Relaxed point defects in Ti5Si3 (P63/mcm)

Each is one defect in a periodic cell, named by the atoms that it adds and removes. Nearby atoms may have rearranged, and its site needn't be the most stable one. Unless it was free, the lattice is the bulk crystal's, which may come from another functional.

One Ti vacancy (Si36Ti59), relaxed in PBEsol:
95
Lattice="0 0 -10.1351 0 -12.8245 0 -11.1064 6.4123 0" pbc="T T T"
Ti -0.917 -11.25 -8.857
Si -2.225 -8.936 -8.922
Ti -4.617 -8.018 -8.87
Ti -9.258 -6.402 -8.87
Si -6.604 -6.412 -8.87
Ti -1.88 -6.405 -8.857
Ti -4.618 -4.816 -8.865
Si -9.659 -3.871 -8.922
Si -2.246 -3.893 -8.868
Si -5.951 -2.521 -8.868
Ti -8.309 -1.581 -8.857
Ti -0.924 -1.592 -8.865
Si -10.329 -0.018 -8.922
Ti -5.564 -0.005 -8.865
Si -2.91 0.002 -8.868
Ti -8.338 1.595 -8.87
Si -5.953 2.512 -8.87
Si -9.656 3.899 -8.87
Ti 0 -8.55 -7.728
Ti -3.696 -10.679 -7.599
Ti -7.414 -4.274 -7.599
Ti -3.702 -2.137 -7.599
Ti -11.102 2.128 -7.599
Ti -7.404 4.275 -7.6
Si -1.432 -10.296 -6.353
Si -0.797 -6.436 -6.353
Si -8.878 -2.504 -6.353
Si -5.155 -8.929 -6.331
Ti -2.775 -8.024 -6.336
Si -8.201 -6.412 -6.331
Ti -5.546 -6.412 -6.336
Ti -10.174 -4.804 -6.336
Ti -2.781 -4.823 -6.335
Si -5.16 -3.894 -6.331
Si -1.452 -2.522 -6.331
Ti -6.489 -1.593 -6.335
Ti -9.263 0.003 -6.336
Si -4.494 0.004 -6.331
Ti -1.837 0.004 -6.335
Ti -6.482 1.597 -6.336
Si -8.857 2.516 -6.331
Ti -10.185 4.815 -6.336
Ti -3.685 -10.677 -5.068
Ti 0 -8.55 -5.068
Ti -7.421 -4.265 -5.068
Ti 0 -4.295 -5.068
Ti -3.702 -2.137 -5.066
Ti -7.404 4.275 -5.069
Ti -0.932 -11.216 -3.799
Si -2.229 -8.916 -3.782
Ti -4.618 -8.005 -3.801
Ti -9.269 -6.409 -3.801
Si -6.612 -6.409 -3.804
Ti -1.843 -6.409 -3.799
Ti -4.625 -4.815 -3.799
Si -9.675 -3.884 -3.782
Si -2.249 -3.896 -3.805
Si -5.952 -2.516 -3.805
Ti -8.331 -1.611 -3.799
Ti -0.922 -1.597 -3.799
Si -10.31 -0.024 -3.782
Ti -5.56 0.001 -3.799
Si -2.906 0 -3.805
Ti -8.326 1.589 -3.801
Si -5.946 2.519 -3.804
Si -9.654 3.89 -3.804
Ti -3.692 -10.686 -2.536
Ti -7.41 -4.267 -2.536
Ti -0.004 -4.284 -2.536
Ti -3.702 -2.137 -2.535
Ti -7.404 4.275 -2.536
Ti 0 -8.55 -2.407
Si -5.155 -8.933 -1.267
Ti -2.797 -7.993 -1.279
Si -8.197 -6.41 -1.267
Ti -5.543 -6.417 -1.27
Ti -10.189 -4.838 -1.279
Ti -2.769 -4.817 -1.265
Si -5.153 -3.9 -1.265
Si -1.45 -2.513 -1.265
Ti -6.489 -1.606 -1.265
Ti -9.226 0.007 -1.279
Si -4.503 0.001 -1.265
Ti -1.848 0.011 -1.265
Ti -6.488 1.596 -1.27
Si -8.861 2.519 -1.267
Ti -10.182 4.821 -1.27
Si -1.447 -10.283 -1.213
Si -0.778 -6.43 -1.213
Si -8.882 -2.524 -1.213
Ti -3.695 -10.683 0
Ti -7.411 -4.271 0
Ti 0 -4.283 0
Ti -3.702 -2.137 0
Ti -7.404 4.275 0

One Si vacancy (Si35Ti60), relaxed in PBEsol:
95
Lattice="0 0 -10.1351 0 -12.8245 0 -11.1064 6.4123 0" pbc="T T T"
Ti 0 -8.554 -10.133
Ti -7.385 -8.458 -10.126
Ti -7.385 -4.367 -10.126
Ti 0 -4.271 -10.133
Ti -0.921 -11.225 -8.868
Si -2.261 -8.925 -8.868
Ti -4.635 -7.963 -8.868
Ti -9.306 -6.412 -8.868
Ti -1.842 -6.412 -8.868
Ti -4.635 -4.861 -8.868
Si -9.639 -3.9 -8.868
Si -2.261 -3.899 -8.868
Si -5.959 -2.556 -8.868
Ti -8.324 -1.604 -8.868
Ti -0.921 -1.599 -8.868
Si -10.305 0 -8.868
Ti -5.578 0 -8.868
Si -2.911 0 -8.868
Ti -8.324 1.604 -8.868
Si -5.959 2.556 -8.868
Si -9.639 3.9 -8.868
Ti 0 -8.554 -7.604
Ti -7.385 -8.458 -7.611
Ti -7.385 -4.367 -7.611
Ti 0 -4.271 -7.604
Ti -3.71 -2.142 -7.602
Ti -3.71 2.142 -7.602
Si -5.153 -8.911 -6.355
Si -5.153 -3.913 -6.355
Si -8.846 -2.532 -6.363
Si -8.846 2.532 -6.363
Si -1.461 -10.304 -6.335
Ti -2.775 -8.002 -6.329
Si -8.225 -6.412 -6.309
Ti -5.546 -6.412 -6.265
Si -0.785 -6.412 -6.334
Ti -10.2 -4.813 -6.332
Ti -2.775 -4.822 -6.329
Si -1.461 -2.52 -6.335
Ti -6.473 -1.613 -6.337
Ti -9.233 0 -6.339
Si -4.502 0 -6.337
Ti -1.846 0 -6.334
Ti -6.473 1.613 -6.337
Ti -10.2 4.813 -6.332
Ti -7.401 -4.271 -5.077
Ti -11.097 -2.141 -5.07
Ti -3.711 -2.141 -5.071
Ti -11.097 2.141 -5.07
Ti -3.711 2.141 -5.071
Ti -7.401 4.271 -5.077
Ti -0.926 -11.226 -3.801
Si -2.247 -8.93 -3.801
Ti -4.63 -8.014 -3.801
Ti -9.255 -6.412 -3.801
Si -6.618 -6.412 -3.801
Ti -1.857 -6.412 -3.801
Ti -4.63 -4.81 -3.801
Si -9.653 -3.902 -3.801
Si -2.247 -3.894 -3.801
Si -5.954 -2.517 -3.801
Ti -8.329 -1.608 -3.801
Ti -0.926 -1.598 -3.801
Si -10.307 0 -3.801
Ti -5.566 0 -3.801
Si -2.913 0 -3.801
Ti -8.329 1.608 -3.801
Si -5.954 2.517 -3.801
Si -9.653 3.902 -3.801
Ti -7.401 -4.271 -2.524
Ti -11.097 -2.141 -2.532
Ti -3.711 -2.141 -2.531
Ti -11.097 2.141 -2.532
Ti -3.711 2.141 -2.531
Ti -7.401 4.271 -2.524
Si -1.461 -10.304 -1.267
Ti -2.775 -8.002 -1.272
Si -8.225 -6.412 -1.293
Ti -5.546 -6.412 -1.336
Si -0.785 -6.412 -1.267
Ti -10.2 -4.813 -1.27
Ti -2.775 -4.822 -1.272
Si -1.461 -2.52 -1.267
Ti -6.473 -1.613 -1.264
Ti -9.233 0 -1.263
Si -4.502 0 -1.265
Ti -1.846 0 -1.267
Ti -6.473 1.613 -1.264
Ti -10.2 4.813 -1.27
Si -5.153 -8.911 -1.247
Si -5.153 -3.913 -1.247
Si -8.846 -2.532 -1.238
Si -8.846 2.532 -1.238
Ti -3.71 -2.142 0.001
Ti -3.71 2.142 0.001
